Relaxed structures: I4/mmm Cs2HgO2(001) on Fm-3m ScN(100)

1 cell of Cs2HgO2(001) on 2 of ScN(100), with [100] along [001]; the film is strained by +3.3% and +3.3% in the plane and −1.9% along its normal. The learned potential PET-MAD placed the film on the substrate, for up to three pairs of terminations. DFT then relaxed up to 6 Å on each side of the interface, with the rest of the substrate held and the rest of the film rigid, and the same atoms of each slab alone.

The interface (6 Cs, 3 Hg, 20 N, 6 O and 20 Sc atoms), relaxed in r2SCAN+rVV10:
55
Lattice="3.1844 3.1844 0 -3.1844 3.1844 0 0 0 56" pbc="T T F"
N 0 3.183 7.315
Sc -1.592 4.775 7.342
Sc 1.592 4.775 7.342
N 0 6.367 7.315
N 1.591 1.591 9.499
Sc -3.182 3.185 9.515
Sc 0.003 3.185 9.515
N 1.591 4.775 9.499
N 0 0 11.734
Sc -1.592 1.592 11.734
Sc 1.592 1.592 11.734
N 0 3.184 11.734
Sc 0 0 13.986
N -1.592 1.592 13.986
N 1.592 1.592 13.986
Sc 0 3.184 13.986
N 0 0 16.238
Sc -1.592 1.592 16.238
Sc 1.592 1.592 16.238
N 0 3.184 16.238
Sc 0 0 18.489
N -1.592 1.592 18.489
N 1.592 1.592 18.489
Sc 0 3.184 18.489
N 0 0 20.741
Sc -1.592 1.592 20.741
Sc 1.592 1.592 20.741
N 0 3.184 20.741
Sc 0 0 22.961
N -1.592 1.592 22.979
N 1.592 1.592 22.979
Sc 0 3.184 22.997
N 0 0 25.215
Sc -1.593 1.592 25.226
Sc 1.593 1.592 25.226
N -0.001 3.183 25.221
Sc 0.001 0.002 27.282
N 1.593 1.592 27.445
N 1.59 4.775 27.445
Sc -0.002 3.181 27.625
O 0.002 3.185 30.057
Cs -0.054 6.295 30.24
Hg -0.062 3.1 32.02
O -0.117 3.026 33.988
Cs -0.092 6.243 34.343
Cs -0.092 3.059 36.84
O -0.092 6.242 37.185
Hg -0.094 6.241 39.167
O -0.095 6.239 41.149
Cs -0.092 3.059 41.495
Cs -0.092 6.244 43.992
O -0.092 3.057 44.337
Hg -0.092 3.061 46.302
O -0.091 3.063 48.266
Cs -0.092 6.247 48.717

The strained slab of I4/mmm Cs2HgO2(001) alone (6 Cs, 3 Hg and 6 O atoms), relaxed in r2SCAN+rVV10:
15
Lattice="3.1844 3.1844 0 -3.1844 3.1844 0 0 0 33.6" pbc="T T F"
Cs -0.082 6.235 7.329
O -0.082 3.045 7.715
Hg -0.09 3.05 9.679
O -0.098 3.054 11.645
Cs -0.088 6.236 11.99
Cs -0.089 3.053 14.488
O -0.089 6.235 14.832
Hg -0.091 6.234 16.814
O -0.092 6.232 18.797
Cs -0.088 3.052 19.142
Cs -0.089 6.237 21.64
O -0.089 3.05 21.984
Hg -0.089 3.054 23.95
O -0.088 3.057 25.913
Cs -0.089 6.24 26.364
